Relaxed structures from a DFT study of an adlayer of atomic Si on Co(0001)

They can include metastable forms and reference structures, such as a clean host or a free molecule. Learned potentials proposed many of the starting structures, and made any amorphous part.

A slab (Co64Si, net moment 102.6 μB), relaxed in rev-vdW-DF2 with the first 32 atoms held:
65
Lattice="9.913 0 0 -4.9565 8.5849 0 0 0 20" pbc="T T F"
Co 0 1.431 6
Co 2.478 1.431 6
Co 4.957 1.431 6
Co 7.435 1.431 6
Co -1.239 3.577 6
Co 1.239 3.577 6
Co 3.717 3.577 6
Co 6.196 3.577 6
Co -2.478 5.723 6
Co 0 5.723 6
Co 2.478 5.723 6
Co 4.957 5.723 6
Co -3.717 7.87 6
Co -1.239 7.87 6
Co 1.239 7.87 6
Co 3.717 7.87 6
Co 1.239 0.715 8.001
Co 3.717 0.715 8.001
Co 6.196 0.715 8.001
Co 8.674 0.715 8.001
Co 0 2.862 8.001
Co 2.478 2.862 8.001
Co 4.957 2.862 8.001
Co 7.435 2.862 8.001
Co -1.239 5.008 8.001
Co 1.239 5.008 8.001
Co 3.717 5.008 8.001
Co 6.196 5.008 8.001
Co -2.478 7.154 8.001
Co 0 7.154 8.001
Co 2.478 7.154 8.001
Co 4.957 7.154 8.001
Co -0.002 1.423 10.027
Co 2.482 1.428 10.034
Co 4.965 1.429 10.035
Co 7.449 1.422 10.027
Co 1.245 3.583 10.027
Co 3.723 3.575 10.035
Co 6.201 3.584 10.029
Co -2.482 5.715 10.029
Co 0.015 5.715 10.027
Co 2.486 5.721 10.048
Co -3.713 7.865 10.035
Co -1.233 7.863 10.034
Co 1.245 7.866 10.034
Co 3.723 7.864 10.048
Co -1.234 3.574 10.052
Co 4.962 5.72 10.05
Co 1.244 0.711 11.971
Co 3.72 0.713 11.972
Co 6.197 0.709 11.971
Co 8.677 0.718 11.99
Co 0.06 2.827 11.989
Co 7.379 2.823 11.99
Co 2.484 2.859 11.971
Co 4.957 2.859 11.972
Co 1.238 5.003 11.99
Co 3.721 5.002 11.981
Co 6.205 5.002 11.992
Co -1.234 5.076 11.991
Co -2.476 7.155 11.972
Co 0.006 7.156 11.971
Co 2.478 7.154 11.979
Co 4.963 7.153 11.981
Si -1.238 3.576 13.66

A slab (Co64Si, net moment 103 μB), relaxed in rev-vdW-DF2 with the first 32 atoms held:
65
Lattice="9.913 0 0 -4.9565 8.5849 0 0 0 20" pbc="T T F"
Co 0 1.431 6
Co 2.478 1.431 6
Co 4.957 1.431 6
Co 7.435 1.431 6
Co -1.239 3.577 6
Co 1.239 3.577 6
Co 3.717 3.577 6
Co 6.196 3.577 6
Co -2.478 5.723 6
Co 0 5.723 6
Co 2.478 5.723 6
Co 4.957 5.723 6
Co -3.717 7.87 6
Co -1.239 7.87 6
Co 1.239 7.87 6
Co 3.717 7.87 6
Co 1.239 0.715 8.001
Co 3.717 0.715 8.001
Co 6.196 0.715 8.001
Co 8.674 0.715 8.001
Co 0 2.862 8.001
Co 2.478 2.862 8.001
Co 4.957 2.862 8.001
Co 7.435 2.862 8.001
Co -1.239 5.008 8.001
Co 1.239 5.008 8.001
Co 3.717 5.008 8.001
Co 6.196 5.008 8.001
Co -2.478 7.154 8.001
Co 0 7.154 8.001
Co 2.478 7.154 8.001
Co 4.957 7.154 8.001
Co 0.006 1.429 10.044
Co 2.484 1.427 10.043
Co 4.964 1.426 10.04
Co 7.44 1.426 10.04
Co -1.238 3.576 10.026
Co 1.244 3.573 10.044
Co 3.73 3.576 10.025
Co 6.202 3.574 10.045
Co -2.472 5.719 10.045
Co 0.007 5.721 10.04
Co 2.484 5.721 10.04
Co 4.963 5.72 10.042
Co -3.711 7.859 10.025
Co -1.231 7.866 10.04
Co 1.246 7.866 10.04
Co 3.722 7.866 10.04
Co 1.24 0.677 12.003
Co 3.717 0.716 11.995
Co 6.199 0.714 11.978
Co 8.68 0.714 11.995
Co -0.026 2.876 12.007
Co 2.512 2.88 12.003
Co 4.959 2.859 11.979
Co 7.441 2.858 11.979
Co -1.233 5.004 11.979
Co 1.243 5.003 11.995
Co 3.72 5.005 11.976
Co 6.2 5.005 11.986
Co -2.475 7.154 11.979
Co 0.003 7.152 11.978
Co 2.482 7.152 11.979
Co 4.96 7.154 11.976
Si 1.251 2.139 13.721

A slab (Co64Si4, net moment 98.5 μB), relaxed in rev-vdW-DF2 with the first 32 atoms held:
68
Lattice="9.913 0 0 -4.9565 8.5849 0 0 0 20" pbc="T T F"
Co 0 1.431 6
Co 2.478 1.431 6
Co 4.957 1.431 6
Co 7.435 1.431 6
Co -1.239 3.577 6
Co 1.239 3.577 6
Co 3.717 3.577 6
Co 6.196 3.577 6
Co -2.478 5.723 6
Co 0 5.723 6
Co 2.478 5.723 6
Co 4.957 5.723 6
Co -3.717 7.87 6
Co -1.239 7.87 6
Co 1.239 7.87 6
Co 3.717 7.87 6
Co 1.239 0.715 8.001
Co 3.717 0.715 8.001
Co 6.196 0.715 8.001
Co 8.674 0.715 8.001
Co 0 2.862 8.001
Co 2.478 2.862 8.001
Co 4.957 2.862 8.001
Co 7.435 2.862 8.001
Co -1.239 5.008 8.001
Co 1.239 5.008 8.001
Co 3.717 5.008 8.001
Co 6.196 5.008 8.001
Co -2.478 7.154 8.001
Co 0 7.154 8.001
Co 2.478 7.154 8.001
Co 4.957 7.154 8.001
Co -0.003 1.456 10.002
Co 4.954 1.456 10.002
Co -1.242 3.574 10.03
Co 1.239 3.575 10.03
Co 3.714 3.574 10.03
Co 6.195 3.575 10.03
Co -0.003 5.748 10.002
Co 4.954 5.748 10.002
Co -3.718 7.867 10.03
Co -1.242 7.867 10.03
Co 1.239 7.867 10.03
Co 3.714 7.867 10.03
Co 2.476 1.437 10.058
Co 7.433 1.437 10.058
Co -2.48 5.73 10.058
Co 2.476 5.73 10.058
Co 1.174 0.697 11.971
Co 3.777 0.699 11.97
Co 6.131 0.697 11.971
Co 8.734 0.699 11.97
Co -0.002 2.86 11.986
Co 2.478 2.93 12.036
Co 4.955 2.86 11.986
Co 7.434 2.93 12.036
Co -1.179 4.991 11.97
Co 1.174 4.989 11.971
Co 3.777 4.991 11.97
Co 6.131 4.989 11.971
Co -2.479 7.222 12.036
Co -0.002 7.152 11.986
Co 2.478 7.222 12.036
Co 4.955 7.152 11.986
Si 2.475 1.322 13.671
Si 7.431 1.322 13.671
Si -2.482 5.614 13.671
Si 2.475 5.614 13.671

A slab (Co64Si4, net moment 100.2 μB), relaxed in rev-vdW-DF2 with the first 32 atoms held:
68
Lattice="9.913 0 0 -4.9565 8.5849 0 0 0 20" pbc="T T F"
Co 0 1.431 6
Co 2.478 1.431 6
Co 4.957 1.431 6
Co 7.435 1.431 6
Co -1.239 3.577 6
Co 1.239 3.577 6
Co 3.717 3.577 6
Co 6.196 3.577 6
Co -2.478 5.723 6
Co 0 5.723 6
Co 2.478 5.723 6
Co 4.957 5.723 6
Co -3.717 7.87 6
Co -1.239 7.87 6
Co 1.239 7.87 6
Co 3.717 7.87 6
Co 1.239 0.715 8.001
Co 3.717 0.715 8.001
Co 6.196 0.715 8.001
Co 8.674 0.715 8.001
Co 0 2.862 8.001
Co 2.478 2.862 8.001
Co 4.957 2.862 8.001
Co 7.435 2.862 8.001
Co -1.239 5.008 8.001
Co 1.239 5.008 8.001
Co 3.717 5.008 8.001
Co 6.196 5.008 8.001
Co -2.478 7.154 8.001
Co 0 7.154 8.001
Co 2.478 7.154 8.001
Co 4.957 7.154 8.001
Co 0.009 1.427 10.039
Co 7.435 1.427 10.04
Co -1.235 3.579 10.042
Co 1.246 3.571 10.042
Co 3.721 3.562 10.032
Co 6.197 3.573 10.04
Co -2.48 5.722 10.047
Co 0.008 5.722 10.047
Co 2.477 5.7 10.009
Co 4.964 5.701 10.008
Co -3.693 7.883 10.022
Co 1.223 7.881 10.022
Co 3.721 7.889 9.979
Co 2.482 1.427 10.053
Co 4.963 1.427 10.053
Co -1.235 7.862 10.061
Co 2.489 7.157 11.888
Co 4.953 7.158 11.888
Co 1.247 0.725 12.046
Co 3.72 0.715 11.992
Co 6.193 0.723 12.046
Co 8.676 0.702 12.006
Co 0 2.86 11.979
Co 2.481 2.861 11.987
Co 4.961 2.862 11.985
Co 7.438 2.858 11.978
Co -1.237 5.009 11.982
Co 1.221 4.99 12.036
Co 3.721 4.993 12.005
Co 6.22 4.99 12.037
Co -2.475 7.147 11.999
Co 0.003 7.149 11.999
Si 2.435 5.862 13.798
Si 4.997 5.868 13.794
Si 2.449 8.409 13.82
Si 5.004 8.415 13.822

A slab (Co64Si4, net moment 98 μB), relaxed in rev-vdW-DF2 with the first 32 atoms held:
68
Lattice="9.913 0 0 -4.9565 8.5849 0 0 0 20" pbc="T T F"
Co 0 1.431 6
Co 2.478 1.431 6
Co 4.957 1.431 6
Co 7.435 1.431 6
Co -1.239 3.577 6
Co 1.239 3.577 6
Co 3.717 3.577 6
Co 6.196 3.577 6
Co -2.478 5.723 6
Co 0 5.723 6
Co 2.478 5.723 6
Co 4.957 5.723 6
Co -3.717 7.87 6
Co -1.239 7.87 6
Co 1.239 7.87 6
Co 3.717 7.87 6
Co 1.239 0.715 8.001
Co 3.717 0.715 8.001
Co 6.196 0.715 8.001
Co 8.674 0.715 8.001
Co 0 2.862 8.001
Co 2.478 2.862 8.001
Co 4.957 2.862 8.001
Co 7.435 2.862 8.001
Co -1.239 5.008 8.001
Co 1.239 5.008 8.001
Co 3.717 5.008 8.001
Co 6.196 5.008 8.001
Co -2.478 7.154 8.001
Co 0 7.154 8.001
Co 2.478 7.154 8.001
Co 4.957 7.154 8.001
Co 0.013 1.424 10.022
Co 2.464 1.424 10.025
Co 4.969 1.424 10.022
Co 7.42 1.425 10.025
Co -1.241 3.593 10.025
Co 1.237 3.578 10.044
Co 3.716 3.593 10.025
Co 6.194 3.578 10.044
Co -2.466 5.716 10.022
Co -0.015 5.717 10.025
Co 2.49 5.716 10.022
Co 4.941 5.718 10.025
Co -3.72 7.885 10.025
Co -1.241 7.871 10.044
Co 1.237 7.885 10.025
Co 3.715 7.871 10.044
Co 1.241 0.715 12.013
Co 6.197 0.714 12.013
Co 3.719 0.77 11.979
Co 8.675 0.771 11.979
Co -0.047 2.833 11.979
Co 2.524 2.835 11.98
Co 4.91 2.833 11.979
Co 7.48 2.836 11.981
Co -1.239 5.008 12.013
Co 3.718 5.007 12.013
Co 1.24 5.062 11.979
Co 6.197 5.063 11.979
Co -2.526 7.125 11.979
Co 0.044 7.128 11.981
Co 2.431 7.125 11.979
Co 5 7.129 11.981
Si 1.236 3.579 13.668
Si 6.191 3.58 13.668
Si -1.245 7.872 13.668
Si 3.71 7.873 13.669

A slab (Co64Si4, net moment 100.6 μB), relaxed in rev-vdW-DF2 with the first 32 atoms held:
68
Lattice="9.913 0 0 -4.9565 8.5849 0 0 0 20" pbc="T T F"
Co 0 1.431 6
Co 2.478 1.431 6
Co 4.957 1.431 6
Co 7.435 1.431 6
Co -1.239 3.577 6
Co 1.239 3.577 6
Co 3.717 3.577 6
Co 6.196 3.577 6
Co -2.478 5.723 6
Co 0 5.723 6
Co 2.478 5.723 6
Co 4.957 5.723 6
Co -3.717 7.87 6
Co -1.239 7.87 6
Co 1.239 7.87 6
Co 3.717 7.87 6
Co 1.239 0.715 8.001
Co 3.717 0.715 8.001
Co 6.196 0.715 8.001
Co 8.674 0.715 8.001
Co 0 2.862 8.001
Co 2.478 2.862 8.001
Co 4.957 2.862 8.001
Co 7.435 2.862 8.001
Co -1.239 5.008 8.001
Co 1.239 5.008 8.001
Co 3.717 5.008 8.001
Co 6.196 5.008 8.001
Co -2.478 7.154 8.001
Co 0 7.154 8.001
Co 2.478 7.154 8.001
Co 4.957 7.154 8.001
Co 0.012 1.415 10.03
Co 2.48 1.417 10.035
Co 4.958 1.43 10.042
Co 7.436 1.426 10.048
Co -1.247 3.559 9.989
Co 1.244 3.574 10.035
Co 3.73 3.583 10.035
Co 6.204 3.576 10.049
Co -2.489 5.73 10.031
Co 0.012 5.739 9.989
Co 2.497 5.721 10.03
Co 4.961 5.724 10.035
Co -3.715 7.866 10.035
Co -1.234 7.863 10.049
Co 1.244 7.871 10.048
Co 3.719 7.869 10.053
Co -1.204 4.988 11.88
Co 1.248 0.684 12.03
Co 3.723 0.712 11.988
Co 6.196 0.715 11.979
Co 8.681 0.71 11.993
Co -0.031 2.848 11.973
Co 2.492 2.854 11.984
Co 4.963 2.859 11.988
Co 7.434 2.86 11.993
Co 1.236 5.042 11.973
Co 3.749 5.016 12.03
Co 6.185 4.985 12.036
Co 4.964 7.15 11.981
Co -2.464 7.175 12.036
Co 0.001 7.156 11.993
Co 2.487 7.151 11.993
Si 1.216 2.116 13.816
Si -0.083 4.34 13.79
Si 2.493 4.327 13.816
Si -2.285 5.612 13.758

A slab (Co64Si6, net moment 98.2 μB), relaxed in rev-vdW-DF2 with the first 32 atoms held:
70
Lattice="9.913 0 0 -4.9565 8.5849 0 0 0 20" pbc="T T F"
Co 0 1.431 6
Co 2.478 1.431 6
Co 4.957 1.431 6
Co 7.435 1.431 6
Co -1.239 3.577 6
Co 1.239 3.577 6
Co 3.717 3.577 6
Co 6.196 3.577 6
Co -2.478 5.723 6
Co 0 5.723 6
Co 2.478 5.723 6
Co 4.957 5.723 6
Co -3.717 7.87 6
Co -1.239 7.87 6
Co 1.239 7.87 6
Co 3.717 7.87 6
Co 1.239 0.715 8.001
Co 3.717 0.715 8.001
Co 6.196 0.715 8.001
Co 8.674 0.715 8.001
Co 0 2.862 8.001
Co 2.478 2.862 8.001
Co 4.957 2.862 8.001
Co 7.435 2.862 8.001
Co -1.239 5.008 8.001
Co 1.239 5.008 8.001
Co 3.717 5.008 8.001
Co 6.196 5.008 8.001
Co -2.478 7.154 8.001
Co 0 7.154 8.001
Co 2.478 7.154 8.001
Co 4.957 7.154 8.001
Co 0.002 1.434 10.004
Co 2.48 1.423 10.049
Co 4.957 1.442 10.04
Co 7.435 1.422 10.047
Co -1.237 3.574 10.013
Co 1.238 3.576 10.013
Co 3.727 3.58 10.014
Co 6.189 3.58 10.014
Co 0 5.742 9.993
Co 4.957 5.74 10.008
Co -3.714 7.864 10.031
Co -1.239 7.87 10.046
Co 1.244 7.868 10.046
Co 3.718 7.865 10.033
Co -2.48 5.728 10.052
Co 2.482 5.73 10.053
Co 1.19 0.691 11.995
Co 3.757 0.709 12.019
Co 6.156 0.709 12.016
Co 8.723 0.693 11.994
Co 0.001 2.839 11.981
Co 2.498 2.904 11.967
Co 4.957 2.858 11.991
Co 7.417 2.9 11.966
Co -1.197 5.005 11.96
Co 1.196 5.005 11.961
Co 3.769 4.988 11.991
Co 6.144 4.986 11.989
Co 4.957 7.146 11.989
Co -2.47 7.195 12.038
Co 0 7.153 11.989
Co 2.474 7.194 12.043
Si 2.451 1.434 13.752
Si 7.45 1.423 13.756
Si -2.494 5.677 13.752
Si 2.487 5.672 13.756
Si -1.238 3.567 13.899
Si 1.22 3.574 13.901

A slab (Co64Si6, net moment 99.6 μB), relaxed in rev-vdW-DF2 with the first 32 atoms held:
70
Lattice="9.913 0 0 -4.9565 8.5849 0 0 0 20" pbc="T T F"
Co 0 1.431 6
Co 2.478 1.431 6
Co 4.957 1.431 6
Co 7.435 1.431 6
Co -1.239 3.577 6
Co 1.239 3.577 6
Co 3.717 3.577 6
Co 6.196 3.577 6
Co -2.478 5.723 6
Co 0 5.723 6
Co 2.478 5.723 6
Co 4.957 5.723 6
Co -3.717 7.87 6
Co -1.239 7.87 6
Co 1.239 7.87 6
Co 3.717 7.87 6
Co 1.239 0.715 8.001
Co 3.717 0.715 8.001
Co 6.196 0.715 8.001
Co 8.674 0.715 8.001
Co 0 2.862 8.001
Co 2.478 2.862 8.001
Co 4.957 2.862 8.001
Co 7.435 2.862 8.001
Co -1.239 5.008 8.001
Co 1.239 5.008 8.001
Co 3.717 5.008 8.001
Co 6.196 5.008 8.001
Co -2.478 7.154 8.001
Co 0 7.154 8.001
Co 2.478 7.154 8.001
Co 4.957 7.154 8.001
Co -0.004 1.433 10.027
Co 2.481 1.419 10.029
Co 4.964 1.432 10.029
Co 7.436 1.432 10.042
Co -1.239 3.575 10.042
Co 1.237 3.573 10.015
Co 3.725 3.572 10.014
Co 6.2 3.574 10.042
Co -2.476 5.717 10.029
Co -0.001 5.719 10.017
Co 4.965 5.719 10.014
Co -3.706 7.874 10.029
Co -1.246 7.873 10.032
Co 1.242 7.873 10.017
Co 3.72 7.873 10.015
Co 2.48 5.722 10.055
Co 1.203 0.736 12.028
Co 3.758 0.736 12.036
Co 6.199 0.719 11.981
Co 8.674 0.719 11.979
Co -0.004 2.86 11.979
Co 2.482 2.872 11.956
Co 4.966 2.857 11.981
Co 7.437 2.86 11.973
Co -1.24 5.003 11.981
Co 1.207 4.983 12.02
Co 3.757 4.985 12.01
Co 6.204 5.002 11.981
Co -2.476 7.109 12.036
Co 0.015 7.145 11.958
Co 4.949 7.146 11.956
Co 2.484 7.194 12.02
Si 2.466 1.552 13.836
Si 1.16 6.485 13.846
Si 3.822 6.476 13.85
Si -3.829 7.819 13.835
Si -1.134 7.81 13.832
Si 2.499 4.183 13.85

A slab (Co64Si6, net moment 99.1 μB), relaxed in rev-vdW-DF2 with the first 32 atoms held:
70
Lattice="9.913 0 0 -4.9565 8.5849 0 0 0 20" pbc="T T F"
Co 0 1.431 6
Co 2.478 1.431 6
Co 4.957 1.431 6
Co 7.435 1.431 6
Co -1.239 3.577 6
Co 1.239 3.577 6
Co 3.717 3.577 6
Co 6.196 3.577 6
Co -2.478 5.723 6
Co 0 5.723 6
Co 2.478 5.723 6
Co 4.957 5.723 6
Co -3.717 7.87 6
Co -1.239 7.87 6
Co 1.239 7.87 6
Co 3.717 7.87 6
Co 1.239 0.715 8.001
Co 3.717 0.715 8.001
Co 6.196 0.715 8.001
Co 8.674 0.715 8.001
Co 0 2.862 8.001
Co 2.478 2.862 8.001
Co 4.957 2.862 8.001
Co 7.435 2.862 8.001
Co -1.239 5.008 8.001
Co 1.239 5.008 8.001
Co 3.717 5.008 8.001
Co 6.196 5.008 8.001
Co -2.478 7.154 8.001
Co 0 7.154 8.001
Co 2.478 7.154 8.001
Co 4.957 7.154 8.001
Co 0.005 1.437 10.04
Co 2.476 1.427 10.032
Co 4.96 1.435 10.034
Co 7.445 1.434 10.018
Co -1.228 3.574 10.041
Co 1.236 3.574 9.999
Co 3.724 3.576 10.034
Co 6.207 3.58 10.025
Co -2.473 5.73 10.04
Co -0.002 5.72 10.032
Co 2.482 5.727 10.034
Co 4.966 5.726 10.018
Co -3.706 7.866 10.041
Co -1.242 7.866 9.999
Co 1.246 7.868 10.034
Co 3.729 7.873 10.026
Co 1.194 0.688 12.006
Co 3.713 0.681 11.975
Co 6.225 0.73 11.994
Co 8.672 0.718 11.968
Co 0.001 2.859 11.987
Co 2.45 2.872 11.975
Co 5.001 2.887 12.042
Co 7.439 2.853 11.969
Co -1.284 4.98 12.006
Co 1.235 4.973 11.975
Co 3.746 5.022 11.994
Co 6.193 5.011 11.968
Co 4.961 7.145 11.969
Co -2.478 7.152 11.987
Co -0.028 7.165 11.975
Co 2.523 7.18 12.042
Si 2.392 1.38 13.792
Si 4.939 1.394 13.849
Si -0.087 5.673 13.792
Si 2.46 5.687 13.849
Si 3.667 3.581 13.852
Si 1.189 7.874 13.852

A slab (Co64Si6, net moment 99.4 μB), relaxed in rev-vdW-DF2 with the first 32 atoms held:
70
Lattice="9.913 0 0 -4.9565 8.5849 0 0 0 20" pbc="T T F"
Co 0 1.431 6
Co 2.478 1.431 6
Co 4.957 1.431 6
Co 7.435 1.431 6
Co -1.239 3.577 6
Co 1.239 3.577 6
Co 3.717 3.577 6
Co 6.196 3.577 6
Co -2.478 5.723 6
Co 0 5.723 6
Co 2.478 5.723 6
Co 4.957 5.723 6
Co -3.717 7.87 6
Co -1.239 7.87 6
Co 1.239 7.87 6
Co 3.717 7.87 6
Co 1.239 0.715 8.001
Co 3.717 0.715 8.001
Co 6.196 0.715 8.001
Co 8.674 0.715 8.001
Co 0 2.862 8.001
Co 2.478 2.862 8.001
Co 4.957 2.862 8.001
Co 7.435 2.862 8.001
Co -1.239 5.008 8.001
Co 1.239 5.008 8.001
Co 3.717 5.008 8.001
Co 6.196 5.008 8.001
Co -2.478 7.154 8.001
Co 0 7.154 8.001
Co 2.478 7.154 8.001
Co 4.957 7.154 8.001
Co -0.001 1.431 10.037
Co 2.476 1.43 10.012
Co 4.969 1.433 10.034
Co 7.437 1.429 10.045
Co -1.236 3.576 10.045
Co 1.246 3.58 10.024
Co 3.718 3.56 10.023
Co 6.194 3.578 10.02
Co -2.474 5.712 10.034
Co 0.007 5.716 10.039
Co 4.972 5.731 10.023
Co -3.718 7.872 10.012
Co -1.226 7.862 9.982
Co 1.249 7.867 10.038
Co 3.718 7.863 10.025
Co 2.471 5.728 10.054
Co 3.703 0.704 11.947
Co 3.757 4.985 11.945
Co -2.475 7.172 11.947
Co 1.233 0.719 11.985
Co 6.2 0.728 12.003
Co 8.675 0.718 11.976
Co 2.459 2.826 11.998
Co -0.001 2.859 11.976
Co 4.983 2.864 12.028
Co 7.43 2.865 11.974
Co -1.247 4.998 12.003
Co 1.214 4.978 12.046
Co 6.207 4.984 12.028
Co -0.006 7.158 11.983
Co 2.492 7.191 12.046
Co 4.978 7.189 11.998
Si 3.803 1.975 13.827
Si 2.58 4.225 13.842
Si 3.826 6.383 13.842
Si -3.527 6.452 13.827
Si 1.126 6.505 13.847
Si -1.278 7.893 13.833

A slab (Co64Si8, net moment 96.9 μB), relaxed in rev-vdW-DF2 with the first 32 atoms held:
72
Lattice="9.913 0 0 -4.9565 8.5849 0 0 0 20" pbc="T T F"
Co 0 1.431 6
Co 2.478 1.431 6
Co 4.957 1.431 6
Co 7.435 1.431 6
Co -1.239 3.577 6
Co 1.239 3.577 6
Co 3.717 3.577 6
Co 6.196 3.577 6
Co -2.478 5.723 6
Co 0 5.723 6
Co 2.478 5.723 6
Co 4.957 5.723 6
Co -3.717 7.87 6
Co -1.239 7.87 6
Co 1.239 7.87 6
Co 3.717 7.87 6
Co 1.239 0.715 8.001
Co 3.717 0.715 8.001
Co 6.196 0.715 8.001
Co 8.674 0.715 8.001
Co 0 2.862 8.001
Co 2.478 2.862 8.001
Co 4.957 2.862 8.001
Co 7.435 2.862 8.001
Co -1.239 5.008 8.001
Co 1.239 5.008 8.001
Co 3.717 5.008 8.001
Co 6.196 5.008 8.001
Co -2.478 7.154 8.001
Co 0 7.154 8.001
Co 2.478 7.154 8.001
Co 4.957 7.154 8.001
Co 0.006 1.423 10.017
Co 2.479 1.436 10.04
Co 4.951 1.436 10.049
Co 7.449 1.434 10.018
Co -1.238 3.575 10.021
Co 1.242 3.561 10.024
Co 3.711 3.574 10.032
Co 6.192 3.563 9.999
Co -2.484 5.734 10.031
Co -0.006 5.743 10.009
Co 2.497 5.712 9.992
Co 4.95 5.723 10.049
Co -3.704 7.869 10.027
Co -1.226 7.866 10.038
Co 1.217 7.861 10.004
Co 3.722 7.877 10.007
Co 1.24 5.025 11.905
Co 2.46 7.145 11.905
Co 1.246 0.715 11.974
Co 3.691 0.689 12.011
Co 6.23 0.698 11.952
Co 8.702 0.712 12.009
Co 0.003 2.838 11.993
Co 4.959 2.907 12.02
Co 7.424 2.867 11.991
Co -1.229 5.005 11.969
Co 6.198 4.975 11.972
Co -2.467 7.184 12.024
Co 4.97 7.188 12.001
Co 2.496 2.847 12.059
Co 3.699 4.99 12.052
Co 0.002 7.159 12.09
Si 4.973 1.359 13.765
Si 1.252 3.757 13.817
Si -2.42 5.748 13.845
Si 5.032 5.69 13.84
Si 1.426 6.316 13.81
Si 3.572 7.73 13.836
Si 7.454 1.417 13.914
Si -1.243 3.555 13.913

A slab (Co64Si8, net moment 98 μB), relaxed in rev-vdW-DF2 with the first 32 atoms held:
72
Lattice="9.913 0 0 -4.9565 8.5849 0 0 0 20" pbc="T T F"
Co 0 1.431 6
Co 2.478 1.431 6
Co 4.957 1.431 6
Co 7.435 1.431 6
Co -1.239 3.577 6
Co 1.239 3.577 6
Co 3.717 3.577 6
Co 6.196 3.577 6
Co -2.478 5.723 6
Co 0 5.723 6
Co 2.478 5.723 6
Co 4.957 5.723 6
Co -3.717 7.87 6
Co -1.239 7.87 6
Co 1.239 7.87 6
Co 3.717 7.87 6
Co 1.239 0.715 8.001
Co 3.717 0.715 8.001
Co 6.196 0.715 8.001
Co 8.674 0.715 8.001
Co 0 2.862 8.001
Co 2.478 2.862 8.001
Co 4.957 2.862 8.001
Co 7.435 2.862 8.001
Co -1.239 5.008 8.001
Co 1.239 5.008 8.001
Co 3.717 5.008 8.001
Co 6.196 5.008 8.001
Co -2.478 7.154 8.001
Co 0 7.154 8.001
Co 2.478 7.154 8.001
Co 4.957 7.154 8.001
Co -0.004 1.445 10.031
Co 2.487 1.438 10.023
Co 4.946 1.441 9.983
Co 7.443 1.447 9.998
Co -1.234 3.581 10.046
Co 1.242 3.577 10.024
Co 6.198 3.592 10.003
Co -2.47 5.723 10.04
Co -0.002 5.713 10.032
Co -3.716 7.863 10.011
Co -1.245 7.868 10.037
Co 1.231 7.863 9.969
Co 3.727 7.869 10.019
Co 3.711 3.594 10.056
Co 2.494 5.706 10.051
Co 4.94 5.723 10.073
Co 1.236 0.712 11.946
Co 6.189 0.713 11.887
Co 2.45 7.159 11.946
Co 3.738 0.719 11.989
Co 8.656 0.732 11.984
Co 2.458 2.846 12.031
Co 0.013 2.896 12.024
Co 4.991 2.857 11.952
Co 7.417 2.875 11.978
Co -1.238 5.013 12.014
Co 1.243 4.995 11.973
Co 6.193 5.018 11.977
Co -2.509 7.122 12.018
Co 0.02 7.131 11.982
Co 4.96 7.178 12.024
Co 3.717 5.02 12.217
Si 6.134 1.991 13.819
Si -1.208 7.739 13.835
Si 1.301 8.014 13.814
Si 0.08 0.187 13.901
Si 2.389 1.246 13.899
Si -1.273 2.275 13.85
Si 3.836 3.327 13.874
Si 3.578 6.696 13.891

A slab (Co64Si8, net moment 96.9 μB), relaxed in rev-vdW-DF2 with the first 32 atoms held:
72
Lattice="9.913 0 0 -4.9565 8.5849 0 0 0 20" pbc="T T F"
Co 0 1.431 6
Co 2.478 1.431 6
Co 4.957 1.431 6
Co 7.435 1.431 6
Co -1.239 3.577 6
Co 1.239 3.577 6
Co 3.717 3.577 6
Co 6.196 3.577 6
Co -2.478 5.723 6
Co 0 5.723 6
Co 2.478 5.723 6
Co 4.957 5.723 6
Co -3.717 7.87 6
Co -1.239 7.87 6
Co 1.239 7.87 6
Co 3.717 7.87 6
Co 1.239 0.715 8.001
Co 3.717 0.715 8.001
Co 6.196 0.715 8.001
Co 8.674 0.715 8.001
Co 0 2.862 8.001
Co 2.478 2.862 8.001
Co 4.957 2.862 8.001
Co 7.435 2.862 8.001
Co -1.239 5.008 8.001
Co 1.239 5.008 8.001
Co 3.717 5.008 8.001
Co 6.196 5.008 8.001
Co -2.478 7.154 8.001
Co 0 7.154 8.001
Co 2.478 7.154 8.001
Co 4.957 7.154 8.001
Co 0.013 1.43 9.992
Co 2.477 1.424 10.046
Co 4.956 1.438 10.037
Co 7.427 1.422 10.03
Co -1.243 3.574 10.016
Co 1.237 3.581 10.013
Co 3.729 3.572 10.007
Co 6.189 3.57 10.004
Co -2.479 5.734 10.04
Co 0.003 5.736 10.004
Co 2.485 5.719 10.033
Co 4.957 5.731 10.027
Co -3.701 7.866 10.005
Co -1.239 7.869 10.036
Co 1.234 7.877 10.028
Co 3.712 7.869 10.029
Co 1.2 0.694 11.998
Co 3.756 0.71 12.009
Co 6.166 0.708 12.025
Co 8.698 0.741 11.968
Co -0.002 2.849 11.977
Co 2.487 2.9 11.96
Co 4.962 2.858 11.983
Co 7.425 2.878 11.979
Co -1.216 5.009 11.974
Co 1.212 5.013 11.983
Co 3.735 4.974 11.999
Co 6.199 4.977 11.976
Co -2.466 7.183 12.042
Co -0.006 7.154 11.978
Co 2.444 7.159 12.009
Co 4.982 7.185 11.985
Si 2.493 1.442 13.76
Si 2.456 5.703 13.833
Si 5.018 5.721 13.823
Si 3.743 7.944 13.823
Si 7.384 1.455 13.854
Si -1.231 3.563 13.912
Si 1.232 3.563 13.908
Si -2.424 5.72 13.852
